Relaxed structures from a DFT study of Ni at the Σ5 (210)[001] symmetric tilt grain boundary in fcc Ag

They can include metastable forms and reference structures, such as a clean host or a free molecule. Learned potentials proposed many of the starting structures, and made any amorphous part.

A periodic cell (Ag107Ni), relaxed in r2SCAN:
108
Lattice="12.3151 0 0 0 12.3151 0 0 0 12.3151" pbc="T T T"
Ag 0.004 0 0
Ag 4.1 0.001 0.001
Ni 8.21 0 0
Ag 6.203 2.007 0
Ag 10.218 2.007 0.001
Ag 2.052 2.052 0
Ag 4.117 4.091 0
Ag 8.21 4.109 0
Ag 12.301 4.092 -0.001
Ag 2.051 6.158 0
Ag 6.157 6.158 0
Ag 10.261 6.158 0
Ag 4.118 8.223 -0.001
Ag 8.21 8.207 -0.001
Ag 12.302 8.223 0
Ag 2.052 10.261 0
Ag 6.201 10.309 0.001
Ag 10.219 10.307 0.002
Ag 6.2 0 2.008
Ag 10.217 0 2.009
Ag 4.116 2.045 2.045
Ag 8.209 2.006 2.009
Ag 12.305 2.045 2.045
Ag 2.053 4.101 2.049
Ag 6.165 4.094 2.045
Ag 10.256 4.094 2.046
Ag 4.108 6.157 2.05
Ag 12.31 6.157 2.049
Ag 2.051 8.213 2.049
Ag 6.164 8.221 2.045
Ag 10.256 8.221 2.046
Ag 4.117 10.269 2.046
Ag 8.209 10.307 2.008
Ag 12.305 10.268 2.046
Ag 2.052 0 2.053
Ag 8.209 6.158 2.052
Ag 4.117 0 4.093
Ag 8.21 0 4.109
Ag 12.302 -0.001 4.093
Ag 2.051 2.049 4.102
Ag 6.165 2.045 4.095
Ag 10.255 2.045 4.094
Ag 4.109 4.101 4.102
Ag 8.21 4.093 4.092
Ag 12.311 4.101 4.101
Ag 2.051 6.157 4.104
Ag 6.162 6.157 4.101
Ag 10.258 6.157 4.102
Ag 4.108 8.213 4.101
Ag 8.209 8.223 4.093
Ag 12.31 8.213 4.102
Ag 2.054 10.266 4.101
Ag 6.165 10.269 4.095
Ag 10.254 10.27 4.095
Ag 2.053 0 6.158
Ag 6.157 -0.001 6.158
Ag 10.263 0 6.158
Ag 4.108 2.049 6.157
Ag 12.311 2.049 6.157
Ag 8.21 2.052 6.158
Ag 2.052 4.103 6.158
Ag 6.162 4.101 6.158
Ag 10.258 4.102 6.158
Ag 4.108 6.158 6.158
Ag 8.21 6.158 6.157
Ag 12.312 6.156 6.158
Ag 2.051 8.212 6.158
Ag 6.161 8.213 6.157
Ag 10.258 8.212 6.158
Ag 4.109 10.265 6.158
Ag 8.209 10.261 6.159
Ag 12.312 10.265 6.158
Ag 4.118 0 8.222
Ag 8.21 0 8.205
Ag 2.051 2.05 8.215
Ag 6.165 2.045 8.221
Ag 10.255 2.046 8.221
Ag 4.108 4.102 8.213
Ag 8.209 4.092 8.224
Ag 12.31 4.101 8.214
Ag 2.052 6.158 8.212
Ag 6.162 6.158 8.214
Ag 10.258 6.158 8.214
Ag 4.109 8.213 8.214
Ag 8.21 8.224 8.224
Ag 12.312 8.213 8.214
Ag 2.053 10.266 8.214
Ag 6.166 10.27 8.222
Ag 10.255 10.27 8.221
Ag 12.302 12.314 8.223
Ag 2.051 0 10.262
Ag 6.201 0 10.307
Ag 10.218 0 10.307
Ag 4.116 2.045 10.27
Ag 8.21 2.007 10.307
Ag 12.303 2.046 10.27
Ag 2.051 4.102 10.266
Ag 6.164 4.095 10.269
Ag 10.255 4.095 10.27
Ag 4.108 6.158 10.266
Ag 8.209 6.157 10.262
Ag 12.311 6.157 10.266
Ag 2.051 8.213 10.267
Ag 6.164 8.222 10.27
Ag 10.254 8.221 10.269
Ag 4.115 10.27 10.27
Ag 8.21 10.309 10.309
Ag 12.303 10.27 10.271

A periodic cell (Ag108Ni), relaxed in r2SCAN:
109
Lattice="12.3151 0 0 0 12.3151 0 0 0 12.3151" pbc="T T T"
Ag 2.989 2.032 -0.001
Ag 10.301 2.039 -0.001
Ag 8.21 4.087 0
Ag 2.063 6.162 0
Ag 8.211 8.197 -0.001
Ag 12.313 8.195 -0.001
Ag 12.19 12.058 0.001
Ag 2.028 0.091 1.947
Ag 2.025 3.981 1.942
Ag 8.21 2.039 2.047
Ag 6.199 4.12 2.079
Ag 10.237 4.116 2.075
Ag 0.007 6.177 2.087
Ag 4.1 6.164 2.082
Ag 8.215 6.158 2.076
Ag 2.059 8.197 2.051
Ag 6.159 8.195 2.08
Ag 10.265 8.197 2.08
Ag 0.007 10.216 2.086
Ag 4.102 10.227 2.083
Ag 8.216 10.233 2.076
Ag 6.2 12.272 2.08
Ag 10.235 12.276 2.074
Ag 4.27 2.038 2.281
Ag 12.181 2.035 2.295
Ag 2.061 2.038 4.119
Ag 0.007 4.125 4.133
Ag 4.101 4.123 4.124
Ag 8.216 4.116 4.119
Ag 2.057 6.122 4.082
Ag 6.155 6.158 4.119
Ag 10.272 6.159 4.119
Ag 0.023 8.196 4.121
Ag 4.091 8.195 4.116
Ag 8.212 8.196 4.12
Ag 6.156 10.233 4.119
Ag 10.271 10.233 4.12
Ag 2.057 10.269 4.083
Ag 0.007 12.266 4.135
Ag 4.101 12.269 4.125
Ag 8.216 12.276 4.12
Ag 6.228 2.039 4.179
Ag 10.199 2.039 4.181
Ag 4.114 2.039 6.156
Ag 8.21 2.039 6.157
Ag 12.314 2.039 6.156
Ag 2.058 4.092 6.156
Ag 6.159 4.12 6.156
Ag 10.266 4.121 6.156
Ag 0.022 6.159 6.156
Ag 4.091 6.156 6.156
Ag 8.212 6.161 6.156
Ag 2.059 8.196 6.156
Ag 6.148 8.196 6.157
Ag 10.275 8.196 6.156
Ag 0.022 10.232 6.156
Ag 4.091 10.235 6.157
Ag 8.212 10.231 6.157
Ag 2.058 12.299 6.156
Ag 6.159 12.272 6.156
Ag 10.266 12.271 6.156
Ag 6.226 2.038 8.133
Ag 10.199 2.038 8.132
Ag 2.06 2.039 8.193
Ag 0.006 4.125 8.178
Ag 4.1 4.122 8.188
Ag 8.215 4.116 8.193
Ag 2.056 6.122 8.229
Ag 6.154 6.158 8.193
Ag 10.27 6.159 8.193
Ag 0.022 8.197 8.192
Ag 4.09 8.195 8.196
Ag 8.212 8.196 8.192
Ag 6.155 10.233 8.194
Ag 10.271 10.234 8.194
Ag 2.055 10.27 8.23
Ag 0.006 12.266 8.178
Ag 4.101 12.269 8.187
Ag 8.216 12.276 8.194
Ag 4.269 2.038 10.033
Ag 12.179 2.039 10.018
Ag 6.199 4.12 10.233
Ag 10.234 4.117 10.238
Ag 0.007 6.178 10.224
Ag 4.1 6.163 10.229
Ag 8.215 6.159 10.237
Ag 6.158 8.195 10.232
Ag 10.265 8.197 10.233
Ag 0.007 10.217 10.228
Ag 4.1 10.227 10.228
Ag 8.216 10.233 10.237
Ag 6.199 12.272 10.232
Ag 10.236 12.276 10.24
Ag 8.211 2.038 10.264
Ag 2.059 8.196 10.261
Ag 2.024 0.093 10.366
Ag 2.023 3.982 10.37
Ni 0.673 2.049 12.313
Ag 6.108 2.038 12.313
Ag 4.267 4.319 12.314
Ag 12.184 4.346 12.312
Ag 6.226 6.219 12.314
Ag 10.197 6.223 12.314
Ag 4.117 8.196 12.313
Ag 2.063 10.231 12.313
Ag 6.228 10.171 12.313
Ag 10.202 10.174 12.314
Ag 4.271 12.068 12.313
Ag 8.21 12.304 12.313

A periodic cell (Ag115Ni), relaxed in r2SCAN with the first 14 atoms held:
116
Lattice="8.2101 0 0 0 9.1792 0 0 0 27.2499" pbc="T T T"
Ag 0.471 8.306 0.432
Ag 5.667 8.309 0.444
Ag 3.072 3.769 0.56
Ag 7.18 5.92 0.774
Ag 1.117 1.717 1.297
Ag 5.042 1.726 1.302
Ag 3.082 6.402 1.29
Ag 5.042 6.316 25.948
Ag 3.082 1.812 25.96
Ag 1.117 6.306 25.952
Ag 7.18 1.331 26.476
Ag 3.072 8.359 26.69
Ag 0.471 3.717 26.818
Ag 5.667 3.719 26.806
Ag 0.999 4.591 2.24
Ag 5.155 4.588 2.232
Ag 3.082 9.093 2.216
Ag 7.181 0.137 2.45
Ag 7.187 2.82 3.091
Ag 0.975 7.341 3.082
Ag 5.183 7.337 3.089
Ag 3.075 2.739 3.185
Ag 3.078 5.537 4.037
Ag 7.184 5.549 4.009
Ag 1.07 0.928 4.112
Ag 5.089 0.934 4.119
Ag 1.018 3.698 4.994
Ag 5.142 3.704 4.974
Ag 3.082 8.261 4.997
Ag 7.182 8.269 5.056
Ag 3.069 1.867 5.949
Ag 7.194 1.86 5.902
Ag 1.027 6.463 5.879
Ag 5.131 6.459 5.893
Ag 3.082 4.636 6.801
Ag 7.182 4.64 6.803
Ag 1.031 0.022 6.871
Ag 5.126 0.023 6.875
Ag 5.14 2.794 7.714
Ag 1.019 2.802 7.789
Ag 3.078 7.384 7.787
Ag 7.185 7.381 7.803
Ag 1.029 5.58 8.618
Ag 3.065 0.955 8.694
Ag 7.195 0.957 8.681
Ag 5.129 5.583 8.667
Ag 3.135 3.73 9.547
Ag 7.128 3.737 9.554
Ag 1.025 8.29 9.688
Ag 5.132 8.28 9.651
Ag 5.137 1.915 10.46
Ag 1.022 1.806 10.603
Ag 3.025 6.517 10.606
Ag 7.237 6.513 10.621
Ag 1.031 4.473 11.178
Ag 3.106 0.084 11.434
Ag 7.157 0.078 11.434
Ag 5.128 4.808 11.432
Ag 3.243 2.898 12.352
Ag 7.019 2.908 12.361
Ag 5.12 7.567 12.53
Ni 5.136 0.976 12.906
Ag 1.033 7.941 12.892
Ag 2.511 5.463 13.191
Ag 7.791 5.46 13.209
Ag 2.783 0.855 14.087
Ag 7.496 0.856 14.082
Ag 5.147 5.398 14.167
Ag 1.033 3.128 14.376
Ag 5.138 2.724 14.794
Ag 3.145 7.407 14.945
Ag 7.127 7.412 14.942
Ag 5.135 0.07 15.681
Ag 3.048 4.558 15.817
Ag 7.23 4.56 15.83
Ag 1.034 9.099 15.958
Ag 3.052 1.847 16.7
Ag 7.223 1.846 16.698
Ag 1.03 6.384 16.679
Ag 5.14 6.442 16.783
Ag 1.034 3.641 17.608
Ag 5.135 3.654 17.6
Ag 3.119 8.271 17.686
Ag 7.154 8.275 17.682
Ag 1.034 0.923 18.62
Ag 5.133 0.924 18.555
Ag 3.071 5.5 18.554
Ag 7.2 5.501 18.572
Ag 3.09 2.745 19.476
Ag 7.182 2.743 19.463
Ag 1.024 7.342 19.481
Ag 5.143 7.34 19.524
Ag 3.089 0.007 20.443
Ag 7.181 0.008 20.436
Ag 1.036 4.574 20.39
Ag 5.128 4.579 20.38
Ag 3.076 6.425 21.302
Ag 1.03 1.839 21.365
Ag 5.133 1.835 21.354
Ag 7.192 6.419 21.355
Ag 7.183 3.651 22.197
Ag 3.084 3.644 22.256
Ag 1.019 8.263 22.256
Ag 5.143 8.264 22.272
Ag 1.073 5.497 23.139
Ag 5.087 5.502 23.136
Ag 3.079 0.926 23.213
Ag 7.185 0.937 23.23
Ag 3.076 7.315 24.065
Ag 0.971 2.735 24.169
Ag 5.186 2.732 24.163
Ag 7.187 7.395 24.162
Ag 7.181 4.715 24.796
Ag 3.083 4.495 25.035
Ag 0.997 9.17 25.009
Ag 5.159 9.168 25.015

A periodic cell (Ag115Ni), relaxed in r2SCAN with the first 14 atoms held:
116
Lattice="8.2101 0 0 0 9.1792 0 0 0 27.2499" pbc="T T T"
Ag 0.471 8.306 0.432
Ag 5.667 8.309 0.444
Ag 3.072 3.769 0.56
Ag 7.18 5.92 0.774
Ag 1.117 1.717 1.297
Ag 5.042 1.726 1.302
Ag 3.082 6.402 1.29
Ag 5.042 6.316 25.948
Ag 3.082 1.812 25.96
Ag 1.117 6.306 25.952
Ag 7.18 1.331 26.476
Ag 3.072 8.359 26.69
Ag 0.471 3.717 26.818
Ag 5.667 3.719 26.806
Ag 0.999 4.594 2.237
Ag 5.154 4.59 2.231
Ag 3.081 9.091 2.214
Ag 7.182 0.134 2.45
Ag 7.185 2.821 3.077
Ag 0.976 7.339 3.088
Ag 5.183 7.334 3.092
Ag 3.077 2.741 3.179
Ag 3.078 5.536 4.042
Ag 7.184 5.546 4.015
Ag 1.072 0.928 4.104
Ag 5.088 0.931 4.109
Ag 1.017 3.701 4.982
Ag 5.142 3.706 4.974
Ag 3.082 8.256 4.995
Ag 7.182 8.261 5.054
Ag 3.078 1.87 5.93
Ag 7.185 1.863 5.879
Ag 1.027 6.451 5.902
Ag 5.131 6.454 5.905
Ag 1.032 0.02 6.848
Ag 3.08 4.632 6.811
Ag 7.183 4.634 6.813
Ag 5.125 0.025 6.861
Ag 1.019 2.793 7.739
Ag 5.139 2.807 7.724
Ag 3.076 7.368 7.783
Ag 7.187 7.365 7.8
Ag 7.193 0.964 8.648
Ag 3.068 0.964 8.665
Ag 1.028 5.539 8.677
Ag 5.128 5.558 8.691
Ag 3.064 3.734 9.569
Ag 7.198 3.74 9.574
Ag 1.028 8.3 9.624
Ag 5.131 8.275 9.612
Ag 5.137 1.924 10.431
Ag 1.022 1.893 10.545
Ag 2.962 6.443 10.59
Ag 7.303 6.439 10.599
Ni 1.033 4.477 11.16
Ag 3.048 0.045 11.373
Ag 7.221 0.039 11.365
Ag 5.129 4.687 11.428
Ag 3.078 2.877 12.279
Ag 7.184 2.886 12.284
Ag 5.122 7.402 12.32
Ag 1.035 7.842 12.801
Ag 5.142 0.883 13.011
Ag 2.48 5.41 13.128
Ag 7.814 5.411 13.138
Ag 2.569 0.857 14.05
Ag 7.726 0.855 14.035
Ag 5.145 5.42 14.14
Ag 1.034 3.218 14.418
Ag 5.131 2.788 14.903
Ag 3.154 7.422 14.874
Ag 7.117 7.428 14.871
Ag 5.133 0.077 15.77
Ag 3.061 4.602 15.817
Ag 7.214 4.6 15.824
Ag 1.034 9.046 16.041
Ag 7.241 1.85 16.67
Ag 3.032 1.852 16.679
Ag 1.028 6.367 16.677
Ag 5.139 6.451 16.764
Ag 1.031 3.647 17.599
Ag 5.136 3.665 17.631
Ag 3.133 8.259 17.692
Ag 7.139 8.265 17.686
Ag 1.032 0.931 18.637
Ag 5.132 0.938 18.567
Ag 3.072 5.501 18.561
Ag 7.197 5.502 18.579
Ag 3.083 2.746 19.478
Ag 7.186 2.744 19.465
Ag 1.022 7.345 19.476
Ag 5.142 7.337 19.529
Ag 3.09 0.006 20.447
Ag 7.178 0.008 20.441
Ag 1.035 4.575 20.39
Ag 5.127 4.578 20.39
Ag 3.072 6.427 21.306
Ag 1.029 1.84 21.372
Ag 5.132 1.836 21.358
Ag 7.193 6.42 21.358
Ag 7.183 3.651 22.201
Ag 3.082 3.645 22.26
Ag 1.018 8.264 22.257
Ag 5.143 8.264 22.274
Ag 1.072 5.497 23.142
Ag 5.086 5.504 23.137
Ag 3.08 0.927 23.215
Ag 7.184 0.937 23.234
Ag 3.074 7.316 24.067
Ag 0.971 2.735 24.172
Ag 5.186 2.733 24.165
Ag 7.188 7.396 24.164
Ag 7.18 4.717 24.797
Ag 3.083 4.496 25.037
Ag 0.997 9.17 25.01
Ag 5.158 9.169 25.017

A periodic cell (Ag116Ni), relaxed in r2SCAN with the first 14 atoms held:
117
Lattice="8.2101 0 0 0 9.1792 0 0 0 27.2499" pbc="T T T"
Ag 0.471 8.306 0.432
Ag 5.667 8.309 0.444
Ag 3.072 3.769 0.56
Ag 7.18 5.92 0.774
Ag 1.117 1.717 1.297
Ag 5.042 1.726 1.302
Ag 3.082 6.402 1.29
Ag 5.042 6.316 25.948
Ag 3.082 1.812 25.96
Ag 1.117 6.306 25.952
Ag 7.18 1.331 26.476
Ag 3.072 8.359 26.69
Ag 0.471 3.717 26.818
Ag 5.667 3.719 26.806
Ag 1.002 4.601 2.211
Ag 5.151 4.592 2.212
Ag 3.079 9.088 2.199
Ag 7.184 0.128 2.444
Ag 7.185 2.819 3.024
Ag 0.975 7.333 3.068
Ag 5.182 7.33 3.073
Ag 3.077 2.729 3.158
Ag 3.08 5.524 4.012
Ag 7.181 5.54 3.974
Ag 1.074 0.911 4.087
Ag 5.083 0.907 4.084
Ag 1.01 3.691 4.913
Ag 5.146 3.683 4.923
Ag 3.074 8.231 4.971
Ag 7.189 8.235 5.033
Ag 7.179 1.833 5.819
Ag 3.083 1.84 5.887
Ag 1.028 6.428 5.862
Ag 5.13 6.425 5.862
Ag 3.089 4.606 6.749
Ag 7.172 4.614 6.748
Ag 5.123 9.144 6.813
Ag 1.034 9.17 6.827
Ag 1.012 2.792 7.601
Ag 5.142 2.765 7.647
Ag 3.085 7.323 7.755
Ag 7.177 7.321 7.774
Ag 3.124 0.887 8.597
Ag 7.139 0.893 8.573
Ag 1.027 5.505 8.6
Ag 5.128 5.539 8.646
Ag 3.134 3.683 9.483
Ag 7.13 3.694 9.488
Ag 1.027 8.216 9.578
Ag 5.133 8.247 9.648
Ag 1.02 1.817 10.168
Ag 5.138 1.882 10.383
Ag 3.004 6.427 10.567
Ag 7.26 6.426 10.582
Ag 1.032 4.372 11.193
Ag 2.976 0.017 11.388
Ag 7.289 0.016 11.386
Ag 5.131 4.668 11.406
Ag 3.186 2.864 12.346
Ag 7.083 2.866 12.343
Ag 5.123 7.343 12.349
Ni 1.031 1.368 12.601
Ag 5.135 0.827 12.918
Ag 1.031 7.922 13.075
Ag 2.502 5.448 13.202
Ag 7.793 5.441 13.219
Ag 5.144 5.34 14.164
Ag 2.838 0.869 14.292
Ag 7.435 0.865 14.286
Ag 1.031 3.147 14.537
Ag 5.133 2.71 14.946
Ag 3.193 7.376 14.981
Ag 7.076 7.377 14.979
Ag 5.134 0.044 15.886
Ag 3.071 4.559 15.871
Ag 7.202 4.559 15.883
Ag 1.032 9.061 16.05
Ag 1.028 6.355 16.695
Ag 7.218 1.852 16.844
Ag 5.137 6.407 16.828
Ag 3.052 1.854 16.851
Ag 1.031 3.651 17.662
Ag 5.135 3.654 17.7
Ag 3.111 8.245 17.744
Ag 7.158 8.251 17.739
Ag 3.064 5.49 18.606
Ag 7.203 5.492 18.626
Ag 1.031 0.915 18.696
Ag 5.132 0.918 18.667
Ag 7.19 2.746 19.548
Ag 1.022 7.329 19.517
Ag 3.078 2.749 19.564
Ag 5.141 7.327 19.562
Ag 1.034 4.573 20.443
Ag 5.126 4.577 20.438
Ag 3.084 9.173 20.492
Ag 7.183 9.176 20.489
Ag 3.075 6.421 21.336
Ag 1.028 1.834 21.422
Ag 5.132 1.835 21.414
Ag 7.191 6.416 21.393
Ag 7.183 3.654 22.246
Ag 3.081 3.645 22.308
Ag 1.016 8.256 22.288
Ag 5.145 8.259 22.302
Ag 3.08 0.922 23.238
Ag 1.073 5.5 23.168
Ag 5.086 5.505 23.162
Ag 7.183 0.938 23.267
Ag 3.076 7.316 24.081
Ag 0.969 2.737 24.196
Ag 5.189 2.734 24.192
Ag 7.188 7.402 24.19
Ag 7.181 4.729 24.817
Ag 0.999 9.174 25.024
Ag 5.156 9.171 25.031
Ag 3.083 4.499 25.058

A periodic cell (Ag115Ni), relaxed in r2SCAN with the first 14 atoms held:
116
Lattice="8.2101 0 0 0 9.1792 0 0 0 27.2499" pbc="T T T"
Ag 0.471 8.306 0.432
Ag 5.667 8.309 0.444
Ag 3.072 3.769 0.56
Ag 7.18 5.92 0.774
Ag 1.117 1.717 1.297
Ag 5.042 1.726 1.302
Ag 3.082 6.402 1.29
Ag 5.042 6.316 25.948
Ag 3.082 1.812 25.96
Ag 1.117 6.306 25.952
Ag 7.18 1.331 26.476
Ag 3.072 8.359 26.69
Ag 0.471 3.717 26.818
Ag 5.667 3.719 26.806
Ag 0.999 4.586 2.242
Ag 5.154 4.582 2.24
Ag 3.079 9.093 2.206
Ag 7.183 0.14 2.444
Ag 7.185 2.818 3.099
Ag 0.971 7.334 3.077
Ag 5.187 7.332 3.083
Ag 3.077 2.739 3.186
Ag 3.079 5.529 4.044
Ag 7.184 5.537 4.018
Ag 1.069 0.934 4.105
Ag 5.089 0.935 4.106
Ag 1.022 3.692 5.001
Ag 5.138 3.694 5
Ag 3.078 8.262 4.97
Ag 7.186 8.267 5.038
Ag 7.183 1.858 5.905
Ag 1.027 6.451 5.88
Ag 5.132 6.451 5.88
Ag 3.079 1.867 5.955
Ag 1.035 0.031 6.843
Ag 5.123 0.029 6.842
Ag 3.079 4.622 6.83
Ag 7.184 4.619 6.82
Ag 3.079 7.387 7.727
Ag 1.018 2.782 7.783
Ag 5.141 2.78 7.782
Ag 7.185 7.37 7.76
Ag 1.019 5.55 8.643
Ag 5.138 5.55 8.644
Ag 7.184 0.945 8.682
Ag 3.079 0.966 8.715
Ag 3.08 3.685 9.598
Ag 7.185 3.714 9.612
Ag 1.013 8.317 9.584
Ag 5.145 8.319 9.585
Ag 3.081 6.505 10.433
Ag 5.255 1.848 10.598
Ag 0.906 1.85 10.594
Ag 7.183 6.474 10.552
Ni 7.19 9.06 11.163
Ag 3.08 0.088 11.439
Ag 0.999 4.631 11.361
Ag 5.165 4.625 11.363
Ag 3.073 2.807 12.314
Ag 1.027 7.462 12.288
Ag 5.132 7.465 12.289
Ag 7.189 3.241 12.789
Ag 3.084 5.468 13.012
Ag 0.419 0.812 13.135
Ag 5.756 0.811 13.138
Ag 0.503 5.435 14.04
Ag 5.668 5.434 14.037
Ag 3.087 0.826 14.142
Ag 7.189 7.798 14.432
Ag 1.103 2.829 14.867
Ag 5.063 2.829 14.867
Ag 3.082 7.373 14.909
Ag 1.012 0.008 15.828
Ag 5.158 0.007 15.829
Ag 3.084 4.66 15.761
Ag 7.189 4.45 16.039
Ag 7.189 1.769 16.672
Ag 0.975 6.439 16.674
Ag 5.192 6.439 16.675
Ag 3.084 1.852 16.762
Ag 7.188 8.239 17.611
Ag 3.084 8.253 17.647
Ag 1.083 3.662 17.676
Ag 5.084 3.663 17.676
Ag 3.083 5.526 18.544
Ag 1.023 0.907 18.584
Ag 5.141 0.908 18.584
Ag 7.186 5.517 18.633
Ag 3.081 2.736 19.525
Ag 7.188 2.744 19.458
Ag 1.023 7.339 19.48
Ag 5.14 7.339 19.484
Ag 1.045 4.584 20.413
Ag 5.117 4.582 20.413
Ag 3.081 9.175 20.424
Ag 7.186 9.174 20.418
Ag 3.081 6.43 21.306
Ag 1.021 1.829 21.356
Ag 5.139 1.829 21.358
Ag 7.184 6.425 21.374
Ag 7.186 3.65 22.201
Ag 3.079 3.64 22.279
Ag 1.02 8.261 22.256
Ag 5.139 8.263 22.257
Ag 1.074 5.503 23.148
Ag 5.083 5.505 23.147
Ag 3.078 0.923 23.204
Ag 7.184 0.93 23.226
Ag 3.076 7.319 24.068
Ag 0.968 2.731 24.168
Ag 5.188 2.73 24.164
Ag 7.185 7.397 24.168
Ag 7.182 4.715 24.798
Ag 3.08 4.496 25.044
Ag 0.998 9.17 25.008
Ag 5.156 9.168 25.01

A periodic cell (Ag115Ni), relaxed in r2SCAN with the first 14 atoms held:
116
Lattice="8.2101 0 0 0 9.1792 0 0 0 27.2499" pbc="T T T"
Ag 0.471 8.306 0.432
Ag 5.667 8.309 0.444
Ag 3.072 3.769 0.56
Ag 7.18 5.92 0.774
Ag 1.117 1.717 1.297
Ag 5.042 1.726 1.302
Ag 3.082 6.402 1.29
Ag 5.042 6.316 25.948
Ag 3.082 1.812 25.96
Ag 1.117 6.306 25.952
Ag 7.18 1.331 26.476
Ag 3.072 8.359 26.69
Ag 0.471 3.717 26.818
Ag 5.667 3.719 26.806
Ag 0.997 4.577 2.247
Ag 5.158 4.573 2.241
Ag 3.082 9.087 2.212
Ag 7.183 0.131 2.449
Ag 7.188 2.805 3.106
Ag 0.972 7.324 3.079
Ag 5.188 7.323 3.084
Ag 3.076 2.728 3.189
Ag 3.08 5.515 4.043
Ag 7.184 5.527 4.024
Ag 1.072 0.914 4.11
Ag 5.089 0.922 4.114
Ag 1.021 3.673 5.012
Ag 5.142 3.678 4.996
Ag 3.081 8.241 4.981
Ag 7.186 8.249 5.043
Ag 7.199 1.835 5.914
Ag 1.029 6.429 5.883
Ag 5.133 6.432 5.889
Ag 3.067 1.843 5.959
Ag 3.08 4.593 6.824
Ag 7.188 4.593 6.828
Ag 1.034 0.002 6.862
Ag 5.128 0.004 6.851
Ag 5.142 2.747 7.744
Ag 3.071 7.354 7.745
Ag 1.023 2.765 7.84
Ag 7.199 7.35 7.769
Ag 1.029 5.513 8.64
Ag 5.135 5.531 8.647
Ag 3.061 0.93 8.71
Ag 7.208 0.93 8.697
Ag 3.163 3.674 9.614
Ag 7.106 3.682 9.621
Ag 5.136 8.279 9.572
Ag 1.032 8.239 9.665
Ag 5.148 1.863 10.523
Ag 3.063 6.419 10.477
Ag 7.205 6.402 10.509
Ag 1.021 1.752 10.695
Ni 5.12 4.812 11.216
Ag 1.035 4.408 11.256
Ag 3.094 0.001 11.424
Ag 7.191 9.145 11.417
Ag 5.12 7.297 12.238
Ag 3.504 3.136 12.447
Ag 6.765 3.176 12.462
Ag 1.052 8.069 12.983
Ag 2.543 5.684 13.115
Ag 5.162 0.701 13.155
Ag 7.799 5.694 13.159
Ag 2.55 1.105 14.024
Ag 7.785 1.126 13.978
Ag 5.16 5.28 13.97
Ag 1.055 3.475 14.198
Ag 3.3 7.624 14.822
Ag 6.949 7.671 14.781
Ag 5.124 2.757 14.94
Ag 7.205 4.633 15.768
Ag 3.078 4.658 15.762
Ag 5.119 0.179 15.957
Ag 1.031 9.098 15.958
Ag 1.021 6.419 16.554
Ag 2.999 1.914 16.714
Ag 7.267 1.899 16.694
Ag 5.15 6.465 16.679
Ag 1.029 3.725 17.576
Ag 5.136 3.7 17.625
Ag 3.099 8.28 17.679
Ag 7.167 8.287 17.666
Ag 3.071 5.536 18.516
Ag 7.198 5.537 18.532
Ag 1.028 0.961 18.611
Ag 5.131 0.983 18.636
Ag 1.02 7.36 19.449
Ag 3.069 2.788 19.485
Ag 7.198 2.784 19.468
Ag 5.141 7.361 19.485
Ag 3.077 0.028 20.439
Ag 7.187 0.028 20.433
Ag 1.033 4.608 20.381
Ag 5.127 4.606 20.373
Ag 3.077 6.444 21.283
Ag 7.188 6.438 21.331
Ag 1.027 1.859 21.369
Ag 5.131 1.865 21.372
Ag 7.184 3.674 22.201
Ag 1.018 8.274 22.244
Ag 3.079 3.666 22.261
Ag 5.14 8.279 22.253
Ag 1.069 5.514 23.134
Ag 5.088 5.518 23.129
Ag 3.078 0.937 23.211
Ag 7.184 0.948 23.231
Ag 3.076 7.323 24.058
Ag 7.184 7.402 24.144
Ag 0.97 2.744 24.17
Ag 5.186 2.742 24.167
Ag 7.181 4.726 24.799
Ag 3.082 4.501 25.036
Ag 0.996 9.171 25.005
Ag 5.157 9.17 25.01
